Relaxed structures from a DFT study of an N vacancy near the interface of Si3N4 on Si(111)

They can include metastable forms and reference structures, such as a clean host or a free molecule. Learned potentials proposed many of the starting structures, and made any amorphous part.

A periodic cell (H25N82Si172, charge +1), relaxed in HSE06:
279
Lattice="11.5491 0 0 0 13.3358 0 -0.9832 0.6514 26.3475" pbc="T T T"
Si 7.525 6.476 0.443
Si 1.664 3.343 0.478
Si 11.239 6.702 0.453
Si 3.71 6.983 0.559
Si 1.821 10.197 0.617
Si 11.3 0.265 0.656
Si 5.338 3.61 0.735
Si 5.736 10.194 0.72
Si 3.604 0.156 0.755
Si 9.475 3.345 0.871
Si 9.355 10.222 0.912
Si 1.738 5.683 1.138
Si 7.649 0.246 1.188
Si 11.369 9.012 1.249
Si 7.523 8.827 1.377
Si 9.43 5.632 1.535
Si 5.519 5.778 1.514
Si 3.715 9.132 1.475
Si 1.662 12.397 1.469
Si 5.608 12.418 1.508
Si 3.551 2.359 1.556
Si 7.355 2.534 1.604
Si 11.396 2.357 1.675
Si 9.536 12.386 1.813
Si 1.737 5.69 3.634
Si 11.375 9.016 3.702
Si 7.495 8.972 3.779
Si 3.673 9.075 3.825
Si 1.685 12.403 3.847
Si 3.606 2.384 3.9
Si 7.46 2.448 3.94
Si 9.418 5.691 3.888
Si 5.569 5.761 3.879
Si 5.562 12.421 3.855
Si 11.358 2.367 3.993
Si 9.493 12.382 4.09
Si 1.736 7.902 4.525
Si -0.169 4.619 4.619
Si 3.622 4.62 4.613
Si 9.448 7.934 4.587
Si 7.478 11.242 4.585
Si 3.633 11.295 4.595
Si 1.719 1.257 4.734
Si 5.548 1.298 4.681
Si 9.384 1.303 4.739
Si 7.475 4.645 4.711
Si 5.563 7.963 4.673
Si -0.153 11.205 4.684
Si 1.722 7.905 6.922
Si 3.626 11.289 6.942
Si 5.546 1.294 7.035
Si -0.222 4.603 6.993
Si 3.618 4.6 7.004
Si 9.411 7.932 6.959
Si 5.542 7.958 7.026
Si -0.195 11.269 7.02
Si 7.445 11.276 6.959
Si 1.706 1.275 7.08
Si 9.37 1.285 7.087
Si 7.476 4.626 7.053
Si -0.21 6.819 7.745
Si 1.726 10.143 7.705
Si 9.384 10.169 7.687
Si 1.68 3.512 7.841
Si 5.558 3.515 7.847
Si 3.629 6.804 7.796
Si 7.465 6.847 7.788
Si 5.524 10.19 7.788
Si -0.235 13.514 7.832
Si 3.64 13.481 7.787
Si 7.431 13.489 7.847
Si 9.388 3.501 7.854
Si 1.698 10.177 10.028
Si 9.36 10.175 10.011
Si -0.227 6.809 10.098
Si 7.428 6.829 10.138
Si 3.635 13.47 10.123
Si 1.646 3.519 10.222
Si 5.571 3.511 10.237
Si 9.347 3.476 10.233
Si 3.634 6.775 10.17
Si 5.5 10.19 10.152
Si 7.4 13.483 10.241
Si -0.25 13.553 10.202
Si -0.249 9.072 10.696
Si 3.609 2.364 10.831
Si 3.561 9.017 10.819
Si 7.451 9.068 10.82
Si 9.361 5.732 10.877
Si 1.695 12.395 10.862
Si 9.373 12.367 10.853
Si 1.681 5.751 11.014
Si -0.285 2.443 11.118
Si 5.561 5.719 11.109
Si 5.47 12.364 11.102
Si 7.44 2.345 11.152
Si -0.307 9.081 12.986
Si 3.57 2.369 13.131
Si 3.446 9.029 13.129
Si 7.381 9.086 13.135
Si 9.344 5.792 13.203
Si 9.343 12.347 13.172
Si 1.64 12.458 13.199
Si 1.744 5.798 13.41
Si 5.365 12.321 13.54
Si 7.427 2.3 13.633
Si -0.34 2.561 13.562
Si 5.602 5.727 13.564
Si 9.338 8.037 13.863
Si -0.243 11.263 13.857
Si 1.631 1.373 14.03
Si 5.417 8.09 13.967
Si 7.418 11.252 13.999
Si 3.63 4.496 14.093
Si 1.488 8.058 14.064
Si 3.345 11.111 14.139
Si -0.282 5.018 14.238
Si 9.467 1.06 14.276
Si 5.264 1.219 14.337
Si 7.644 4.623 14.366
H 7.615 11.071 15.468
N 9.636 8.193 15.585
N 5.373 8.742 15.572
N 0.065 11.234 15.602
N 1.903 1.485 15.739
N 3.518 3.903 15.701
H 7.028 2.076 15.823
N 0.979 8.428 15.784
N 2.935 10.44 15.776
N -0.575 5.832 15.869
H 9.347 9.097 15.947
N 9.727 13.597 15.855
N 4.719 1.248 16.066
N 8.135 4.682 16.068
H 6.171 8.492 16.147
Si 3.291 2.268 16.312
Si -0.469 7.595 16.309
Si 1.251 10.113 16.285
H 1.444 0.843 16.389
Si 4.25 9.559 16.569
Si 10.845 12.397 16.632
Si 9.73 4.953 16.738
N 7.127 2.151 16.835
H -0.245 3.126 16.841
N 10.39 3.406 17.167
Si 8.641 13.389 17.19
Si 7.108 3.848 17.279
Si 4.014 4.399 17.29
N 6.929 12.983 17.332
Si 5.844 1.111 17.394
H 3.378 12.25 17.376
N 5.631 4.521 17.543
H 3.185 7.6 17.455
H 8.139 7.872 17.529
N 5.147 10.557 17.642
H 1.995 5.419 17.652
N 3.633 8.47 17.728
N 9.554 11.918 17.653
N 0.522 13.094 17.68
N 3.186 2.913 17.898
N 2.922 5.554 18.041
N 10.794 8.153 18.04
N 0.897 10.427 17.979
Si 6.494 11.504 18.107
H 0.138 0.534 18.211
N 9.511 5.806 18.221
N 3.11 12.111 18.344
Si 9.232 7.444 18.392
N 9.248 1.004 18.492
Si 9.641 2.654 18.484
N 7.742 10.355 18.528
Si 1.448 11.979 18.628
N 8.145 3.557 18.69
N 4.981 1.375 18.997
H 10.064 5.423 18.978
Si 0.023 9.366 19.01
Si 4.297 11.097 19.075
Si 9.138 11.209 19.118
Si 4.408 8.348 19.234
Si 3.74 2.579 19.434
N 6.093 8.074 19.352
H 7.04 0.995 19.581
N 5.672 12.024 19.553
H -0.036 3.377 19.734
Si 7.275 9.236 19.666
N -0.719 2.636 19.84
Si 3.022 5.62 19.752
Si 8.393 0.577 19.888
N 8.439 7.795 19.991
N 10.276 10.186 19.976
N 3.665 7.152 20.14
H 1.774 1.479 20.18
Si 7.681 4.16 20.175
N 4.072 9.77 20.177
Si 5.082 13.475 20.201
N 3.964 4.193 20.312
N 6.547 5.422 20.292
N 1.132 9.073 20.318
N 8.395 12.269 20.302
N 1.463 12.099 20.361
Si 6.817 7.012 20.467
N 2.58 1.916 20.621
N 1.511 6.162 20.604
Si 2.167 7.775 20.81
H 9.038 7.933 20.812
N 9.182 4.401 20.974
N 8.761 1.583 21.21
Si 9.884 2.828 21.247
N 6.61 3.233 21.182
Si 5.42 4.461 21.231
N 7.101 9.895 21.206
Si 1.344 10.611 21.293
Si 2.988 12.582 21.321
N 5.934 0.746 21.621
Si 10.199 10.13 21.75
Si 7.611 11.488 21.699
Si 7.215 1.868 21.944
Si 3.766 9.685 21.939
N 1.081 3.948 22.107
Si 0.953 5.62 22.109
N 2.797 11.024 22.105
Si 2.167 2.585 22.177
N 6.586 7.328 22.155
N 2.7 8.382 22.335
Si 9.531 5.01 22.475
Si 6.552 8.945 22.544
N 0.136 10.542 22.469
N -0.67 6.06 22.627
N 9.029 11.123 22.555
N 9.661 8.666 22.718
N 3.478 13.349 22.799
N 5.236 5.041 22.892
N 6.362 11.934 22.949
Si 5.243 13.235 22.913
N 5.034 9.538 23.037
N 10.114 3.327 23.054
N 0.911 1.754 23.163
N 3.495 2.752 23.3
N 8.199 5.499 23.309
H 2.855 5.753 23.283
Si 6.572 6.091 23.386
Si 0.272 3.363 23.479
N 1.908 6.087 23.451
N 7.751 1.919 23.591
Si 10.572 7.47 23.642
Si 8.888 9.876 23.747
Si 2.072 7.749 23.815
N 7.256 9.538 24.043
Si 5.898 10.65 24.037
Si 3.443 1.15 24.074
Si 4.502 3.95 24.076
N 0.464 8.296 24.098
Si 0.171 10.022 24.127
N 5.121 0.746 24.411
Si 9.187 2.525 24.462
Si 6.474 1.729 24.73
Si 0.692 1.587 24.875
N 10.147 10.182 24.853
H 1.983 11.317 24.91
N 5.784 3.231 24.972
Si 8.498 5.691 24.994
H 3.962 8.335 25.011
N 0.641 3.384 25.147
N 6.856 6.397 25.143
N 9.781 6.891 25.12
N 10.428 1.342 25.227
H 6.465 3.946 25.203
N 3.049 7.938 25.196
N 1.112 10.907 25.221
H 10.068 11.099 25.273
H 5.011 12.258 25.28
N 2.252 0.939 25.353
N 3.85 4.706 25.439
H 3.054 5.326 25.393
N 5.066 11.242 25.373
N 8.777 3.982 25.452
H 7.859 13.544 25.606
H 8.152 11.288 25.833
N 7.413 1.053 25.953

A periodic cell (H25N82Si172, charge +1), relaxed in HSE06:
279
Lattice="11.5491 0 0 0 13.3358 0 -0.9832 0.6514 26.3475" pbc="T T T"
Si 7.523 6.456 0.438
Si 1.689 3.315 0.468
Si 11.237 6.678 0.453
Si 3.701 6.956 0.57
Si 1.805 10.176 0.619
Si 3.622 0.12 0.7
Si 11.316 0.245 0.654
Si 5.353 3.586 0.721
Si 5.728 10.182 0.713
Si 9.49 3.331 0.879
Si 9.347 10.208 0.924
Si 1.735 5.657 1.139
Si 7.637 0.21 1.194
Si 11.358 8.99 1.258
Si 7.514 8.812 1.372
Si 3.571 2.322 1.53
Si 9.427 5.617 1.538
Si 5.518 5.755 1.51
Si 3.708 9.115 1.466
Si 1.676 12.381 1.456
Si 5.601 12.393 1.522
Si 7.367 2.507 1.593
Si 11.414 2.339 1.67
Si 9.541 12.375 1.817
Si 1.735 5.681 3.633
Si 11.373 9.009 3.709
Si 7.489 8.966 3.775
Si 3.671 9.069 3.818
Si 1.69 12.399 3.839
Si 3.612 2.371 3.883
Si 7.463 2.441 3.932
Si 9.415 5.689 3.889
Si 5.569 5.752 3.874
Si 5.556 12.416 3.867
Si 11.363 2.361 3.988
Si 9.495 12.377 4.094
Si 1.737 7.897 4.525
Si -0.172 4.615 4.615
Si 3.622 4.61 4.605
Si 9.443 7.933 4.59
Si 7.477 11.237 4.584
Si 3.63 11.287 4.6
Si 1.724 1.252 4.729
Si 5.55 1.296 4.683
Si 9.388 1.3 4.736
Si 7.474 4.639 4.709
Si 5.559 7.957 4.669
Si -0.148 11.201 4.685
Si 1.723 7.909 6.923
Si 3.624 11.291 6.945
Si 5.546 1.305 7.039
Si -0.224 4.61 6.987
Si 3.617 4.605 7.001
Si 9.406 7.939 6.963
Si 5.539 7.962 7.023
Si -0.193 11.272 7.025
Si 7.442 11.279 6.96
Si 1.707 1.28 7.075
Si 9.371 1.29 7.083
Si 7.475 4.633 7.052
Si -0.212 6.827 7.741
Si 1.728 10.146 7.714
Si 9.38 10.176 7.695
Si 1.677 3.519 7.833
Si 9.389 3.508 7.847
Si 3.63 6.811 7.801
Si 7.46 6.854 7.793
Si 5.522 10.193 7.791
Si -0.233 13.52 7.829
Si 3.639 13.486 7.786
Si 7.431 13.495 7.843
Si 5.557 3.529 7.853
Si 1.701 10.188 10.039
Si 9.351 10.189 10.022
Si -0.229 6.827 10.093
Si 7.422 6.848 10.147
Si 3.632 13.485 10.12
Si 1.641 3.538 10.213
Si 5.568 3.542 10.246
Si 9.351 3.494 10.224
Si 3.635 6.796 10.179
Si 5.495 10.202 10.157
Si 7.397 13.497 10.236
Si -0.25 13.568 10.199
Si -0.252 9.089 10.698
Si 3.604 2.384 10.814
Si 7.441 9.084 10.844
Si 9.36 5.75 10.87
Si 3.563 9.035 10.852
Si 1.692 12.409 10.865
Si 9.371 12.387 10.853
Si 1.68 5.77 11.008
Si 7.443 2.366 11.13
Si -0.285 2.458 11.115
Si 5.559 5.753 11.141
Si 5.466 12.379 11.098
Si -0.309 9.107 12.986
Si 3.562 2.406 13.108
Si 9.349 5.82 13.194
Si 3.448 9.071 13.171
Si 7.369 9.116 13.167
Si 9.343 12.374 13.172
Si 1.633 12.477 13.201
Si 1.747 5.832 13.4
Si 5.359 12.35 13.533
Si 7.436 2.339 13.596
Si -0.337 2.584 13.562
Si 5.599 5.792 13.614
Si 9.335 8.063 13.859
Si -0.252 11.285 13.868
Si 1.631 1.389 14.019
Si 7.416 11.293 14.004
Si 3.629 4.529 14.083
Si 1.486 8.09 14.071
Si 5.407 8.178 14.08
Si -0.274 5.043 14.224
Si 3.334 11.155 14.175
Si 9.468 1.083 14.28
Si 5.28 1.267 14.272
Si 7.65 4.659 14.357
H 7.616 11.133 15.474
N 9.636 8.203 15.581
N 0.036 11.245 15.614
N 1.911 1.473 15.73
N 3.495 3.918 15.682
N 5.367 8.914 15.658
H 7.211 2.052 15.756
N 0.976 8.454 15.785
N 2.91 10.522 15.818
N -0.553 5.847 15.861
H 9.348 9.105 15.946
N 9.708 13.617 15.867
N 4.746 1.309 15.999
N 8.174 4.689 16.053
H 6.195 8.721 16.214
Si 3.291 2.279 16.282
Si -0.466 7.611 16.303
Si 1.238 10.14 16.302
H 1.479 0.806 16.373
Si 10.824 12.408 16.644
Si 9.763 4.96 16.724
Si 4.214 9.693 16.693
N 7.237 2.122 16.773
H -0.22 3.119 16.815
N 10.421 3.407 17.152
Si 7.16 3.828 17.242
Si 8.612 13.405 17.195
Si 5.878 1.161 17.282
Si 4.043 4.385 17.262
N 6.902 13.005 17.359
N 5.668 4.463 17.478
H 3.209 7.65 17.462
H 8.122 7.832 17.505
H 3.346 12.261 17.455
H 2.057 5.468 17.619
N 9.521 11.922 17.65
N 0.493 13.078 17.701
N 3.57 8.545 17.771
N 5.025 10.668 17.835
N 3.22 2.894 17.874
N 2.982 5.547 18.025
N 10.781 8.147 18.03
N 0.888 10.422 17.998
H 0.176 0.572 18.189
N 9.538 5.795 18.22
Si 6.414 11.527 18.162
Si 9.219 7.432 18.379
N 3.072 12.269 18.429
N 9.277 1.004 18.51
Si 9.679 2.667 18.475
N 7.69 10.375 18.534
N 8.17 3.537 18.676
Si 1.427 11.973 18.671
N 5.143 1.512 18.921
H 10.196 5.478 18.923
Si 0.015 9.343 19.017
Si 9.123 11.165 19.091
N 6.052 8.085 19.34
Si 4.372 8.454 19.266
Si 3.784 2.587 19.409
H 7.256 0.985 19.539
Si 4.196 11.412 19.477
H 0.076 3.301 19.677
Si 3.068 5.628 19.734
Si 7.235 9.234 19.653
N 5.78 12.152 19.671
N -0.674 2.636 19.816
Si 8.671 0.512 19.982
N 8.405 7.791 19.965
N 10.234 10.134 19.97
Si 5.885 13.786 19.997
N 3.662 7.178 20.117
H 1.994 1.245 20.196
Si 7.736 4.184 20.152
N 4.016 4.189 20.288
N 6.572 5.418 20.264
N 1.087 9.007 20.348
N 4.07 9.809 20.294
N 8.456 12.241 20.33
Si 6.778 7.019 20.447
N 1.355 11.983 20.411
N 2.635 1.938 20.565
N 1.538 6.114 20.59
Si 2.163 7.731 20.811
H 8.999 7.915 20.791
N 9.233 4.409 20.96
N 8.864 1.6 21.238
Si 9.984 2.871 21.242
N 6.701 3.247 21.189
Si 5.465 4.445 21.217
N 7.068 9.868 21.205
Si 1.238 10.518 21.344
Si 2.951 12.289 21.325
N 6.112 0.794 21.636
Si 10.12 10.069 21.749
Si 7.582 11.446 21.701
Si 7.343 1.934 22.009
Si 3.69 9.626 22.013
Si 2.183 2.561 22.118
N 1.081 3.917 22.069
Si 0.954 5.591 22.088
N 6.555 7.311 22.146
N 2.619 10.881 22.293
N 2.694 8.259 22.357
Si 9.545 5.016 22.472
Si 6.499 8.927 22.55
N 0.026 10.478 22.492
N -0.665 6.063 22.6
N 8.982 11.081 22.572
N 3.533 13.322 22.617
N 9.597 8.614 22.728
Si 5.27 13.218 22.795
N 5.257 5.001 22.88
N 6.338 11.9 22.909
N 0.928 1.731 23.126
N 10.154 3.342 23.06
N 4.987 9.511 23.081
N 3.503 2.719 23.257
N 8.2 5.479 23.301
H 2.808 5.683 23.336
Si 6.572 6.074 23.379
Si 0.319 3.349 23.473
N 1.858 6.015 23.481
N 7.821 1.92 23.639
Si 10.551 7.446 23.639
Si 2.035 7.684 23.834
Si 8.845 9.834 23.764
Si 3.457 1.088 23.969
Si 5.863 10.642 24.037
Si 4.513 3.902 24.053
N 0.438 8.262 24.114
N 7.21 9.52 24.051
Si 0.123 9.981 24.144
N 5.135 0.712 24.299
Si 9.249 2.536 24.48
Si 6.484 1.671 24.714
Si 0.725 1.548 24.841
N 5.788 3.171 24.949
N 10.1 10.124 24.877
H 1.943 11.262 24.89
Si 8.495 5.671 24.991
H 3.936 8.275 24.997
N 0.689 3.343 25.137
N 6.854 6.373 25.137
N 9.775 6.862 25.121
N 10.458 1.332 25.223
H 6.462 3.886 25.2
N 3.026 7.88 25.203
N 1.065 10.884 25.221
N 2.286 0.869 25.283
H 10.02 11.039 25.299
H 5.007 12.276 25.271
N 3.881 4.676 25.419
H 3.119 5.337 25.377
N 5.058 11.261 25.375
N 8.803 3.973 25.461
H 7.83 13.456 25.619
H 8.142 11.279 25.847
N 7.365 0.96 25.948

A periodic cell (H25N82Si172, net moment 1 μB), relaxed in HSE06:
279
Lattice="11.5491 0 0 0 13.3358 0 -0.9832 0.6514 26.3475" pbc="T T T"
Si 7.505 6.472 0.448
Si 1.649 3.346 0.472
Si 11.223 6.684 0.461
Si 3.692 6.975 0.58
Si 1.817 10.194 0.632
Si 3.523 0.158 0.717
Si 11.215 0.28 0.678
Si 5.337 3.621 0.727
Si 5.753 10.197 0.724
Si 9.441 3.342 0.876
Si 9.358 10.219 0.92
Si 1.722 5.675 1.149
Si 7.541 0.202 1.167
Si 11.365 8.999 1.248
Si 7.526 8.823 1.389
Si 3.542 2.359 1.527
Si 9.407 5.625 1.544
Si 5.503 5.779 1.541
Si 3.72 9.133 1.471
Si 1.595 12.399 1.465
Si 5.511 12.406 1.523
Si 7.335 2.505 1.588
Si 11.375 2.374 1.681
Si 9.462 12.398 1.807
Si 1.723 5.689 3.639
Si 11.365 9.014 3.702
Si 7.487 8.973 3.787
Si 3.668 9.07 3.823
Si 1.656 12.401 3.841
Si 3.594 2.383 3.878
Si 7.443 2.436 3.927
Si 9.402 5.691 3.892
Si 5.557 5.76 3.896
Si 5.52 12.414 3.865
Si 11.336 2.372 3.994
Si 9.46 12.385 4.084
Si 1.728 7.902 4.525
Si 3.608 4.614 4.613
Si 11.365 4.621 4.625
Si 9.44 7.935 4.592
Si 7.45 11.244 4.587
Si 3.6 11.288 4.603
Si 1.704 1.259 4.723
Si 5.528 1.295 4.678
Si 9.366 1.304 4.742
Si 7.463 4.634 4.709
Si 5.556 7.964 4.681
Si 11.368 11.206 4.679
Si 1.717 7.907 6.921
Si 3.61 11.285 6.947
Si 5.536 1.295 7.032
Si -0.23 4.606 6.996
Si 3.61 4.598 7.003
Si 7.47 4.623 7.05
Si 9.406 7.935 6.96
Si 5.538 7.96 7.03
Si -0.21 11.271 7.016
Si 7.431 11.277 6.96
Si 1.698 1.276 7.07
Si 9.36 1.285 7.088
Si -0.215 6.822 7.745
Si 1.711 10.144 7.709
Si 9.371 10.172 7.69
Si 1.673 3.512 7.839
Si 5.553 3.515 7.847
Si 3.625 6.805 7.794
Si 7.463 6.847 7.785
Si 5.514 10.191 7.793
Si -0.241 13.516 7.83
Si 3.63 13.48 7.784
Si 7.422 13.491 7.848
Si 9.383 3.501 7.856
Si 1.696 10.18 10.033
Si 9.357 10.18 10.015
Si -0.225 6.815 10.094
Si 7.436 6.834 10.133
Si 3.635 13.471 10.117
Si 1.645 3.521 10.219
Si 5.575 3.514 10.234
Si 9.35 3.48 10.234
Si 3.637 6.778 10.166
Si 5.5 10.192 10.156
Si 7.4 13.487 10.242
Si -0.248 13.557 10.201
Si -0.25 9.076 10.701
Si 3.612 2.366 10.821
Si 3.562 9.02 10.822
Si 7.453 9.07 10.828
Si 9.367 5.736 10.877
Si 1.697 12.399 10.867
Si 9.375 12.373 10.856
Si 1.683 5.756 11.005
Si -0.283 2.445 11.121
Si 5.571 5.727 11.101
Si 5.471 12.367 11.102
Si 7.444 2.349 11.153
Si -0.296 9.09 12.989
Si 3.588 2.377 13.117
Si 3.459 9.035 13.132
Si 7.395 9.091 13.146
Si 9.364 5.799 13.202
Si 9.358 12.356 13.176
Si 1.655 12.467 13.205
Si 1.755 5.807 13.396
Si 5.628 5.742 13.549
Si 5.378 12.327 13.537
Si 7.442 2.304 13.632
Si -0.328 2.567 13.566
Si 9.354 8.041 13.872
Si -0.228 11.27 13.862
Si 1.649 1.389 14.027
Si 5.429 8.099 13.978
Si 7.432 11.262 14
Si 3.656 4.518 14.052
Si 1.501 8.064 14.062
Si 3.361 11.116 14.144
Si -0.263 5.022 14.24
Si 9.48 1.065 14.288
Si 5.282 1.226 14.329
Si 7.668 4.629 14.363
H 7.625 11.086 15.469
N 9.658 8.191 15.592
N 5.374 8.725 15.592
N 0.082 11.236 15.603
N 1.933 1.519 15.729
N 3.562 3.942 15.657
H 7.015 2.106 15.822
N 0.997 8.428 15.778
N 2.955 10.441 15.777
N -0.548 5.832 15.869
N 9.738 13.592 15.859
N 4.742 1.261 16.046
H 9.363 9.089 15.961
N 8.171 4.686 16.054
H 6.152 8.435 16.178
Si 3.332 2.31 16.279
Si -0.445 7.592 16.319
Si 1.27 10.112 16.285
H 1.48 0.884 16.391
Si 4.267 9.568 16.592
Si 10.865 12.399 16.638
Si 9.757 4.952 16.741
N 7.124 2.18 16.832
H -0.208 3.145 16.883
N 10.407 3.404 17.168
Si 8.657 13.385 17.203
Si 7.127 3.877 17.273
Si 4.053 4.453 17.255
N 6.942 12.996 17.337
Si 5.852 1.133 17.402
H 3.394 12.273 17.366
N 5.672 4.606 17.489
H 3.207 7.615 17.498
H 8.175 7.904 17.542
H 2.027 5.451 17.642
N 5.165 10.57 17.657
N 9.578 11.916 17.661
N 0.543 13.092 17.679
N 3.251 2.973 17.839
N 3.643 8.497 17.759
N 2.955 5.601 18.021
N 10.828 8.144 18.046
N 0.921 10.416 17.973
Si 6.501 11.529 18.135
H 0.151 0.522 18.222
N 9.527 5.812 18.216
N 3.12 12.124 18.329
Si 9.257 7.448 18.406
N 9.257 1.011 18.493
Si 9.654 2.663 18.495
N 7.758 10.383 18.553
Si 1.466 11.966 18.628
N 8.156 3.573 18.685
N 4.979 1.409 18.982
H 10.013 5.397 19.002
Si 0.069 9.353 19.02
Si 4.3 11.124 19.083
Si 9.177 11.207 19.134
Si 4.415 8.387 19.271
Si 3.714 2.634 19.402
N 6.102 8.111 19.375
H 7.062 0.968 19.573
N 5.658 12.062 19.562
Si 3.046 5.638 19.743
Si 7.304 9.252 19.685
N -0.729 2.632 19.847
H 0.042 3.281 19.754
Si 8.419 0.585 19.905
H 1.869 1.358 20.033
N 8.451 7.793 20
N 10.315 10.159 19.976
Si 7.694 4.168 20.178
N 3.691 7.169 20.16
N 4.074 9.815 20.209
Si 5.045 13.516 20.202
N 4.002 4.227 20.267
N 6.562 5.433 20.302
N 1.177 9.07 20.334
N 1.492 12.06 20.346
N 8.47 12.275 20.331
N 2.455 2.082 20.437
Si 6.811 7.025 20.478
N 1.544 6.158 20.612
Si 2.2 7.772 20.85
H 9.048 7.918 20.825
N 9.193 4.423 20.967
N 8.766 1.606 21.22
N 6.613 3.236 21.168
Si 5.423 4.461 21.226
N 7.165 9.909 21.228
Si 9.907 2.846 21.27
Si 1.405 10.622 21.317
Si 2.965 12.671 21.388
N 5.963 0.734 21.594
Si 10.286 10.057 21.75
Si 7.761 11.473 21.739
Si 7.211 1.876 21.939
Si 3.8 9.764 21.982
N 1.037 3.864 22.092
Si 0.979 5.532 22.091
Si 2.084 2.257 22.175
N 6.545 7.341 22.162
N 2.833 11.112 22.19
N 2.744 8.431 22.365
Si 9.514 5.019 22.482
N 0.207 10.476 22.491
N 2.699 13.866 22.543
N -0.642 6.015 22.648
Si 6.579 8.96 22.55
N 9.158 11.061 22.568
N 9.721 8.602 22.711
Si 5.342 13.027 22.765
N 5.234 5.005 22.904
N 5.1 9.636 23.043
N 10.026 3.363 23.086
N 6.648 11.959 23.05
N 0.632 1.754 23.19
H 2.897 5.712 23.229
N 3.371 2.78 23.348
N 8.18 5.536 23.303
N 1.958 6.064 23.4
Si 6.542 6.09 23.392
Si 0.214 3.386 23.482
N 7.668 1.894 23.604
Si 10.616 7.413 23.657
Si 8.958 9.808 23.742
Si 2.111 7.711 23.81
Si 3.309 1.139 23.991
Si 4.429 3.914 24.073
N 0.503 8.242 24.129
N 7.324 9.49 24.054
Si 0.217 9.968 24.147
Si 6.033 10.671 24.074
N 4.947 13.902 24.212
Si 9.105 2.536 24.455
Si 6.318 1.557 24.644
Si 0.563 1.584 24.874
N 10.191 10.113 24.878
H 1.953 11.37 24.918
N 5.621 3.045 24.974
Si 8.464 5.693 24.99
N 9.779 6.866 25.131
H 3.967 8.33 25.058
N 0.571 3.387 25.17
H 6.346 3.705 25.245
N 6.834 6.411 25.15
N 3.078 7.871 25.213
N 1.136 10.872 25.243
H 4.983 12.235 25.236
N 2.152 0.914 25.333
N 10.302 1.361 25.271
H 10.1 11.045 25.26
N 3.94 4.789 25.445
H 3.404 5.642 25.378
N 5.164 11.241 25.401
N 8.691 3.981 25.457
H 7.691 13.365 25.596
H 8.178 11.263 25.833
N 7.182 0.853 25.895
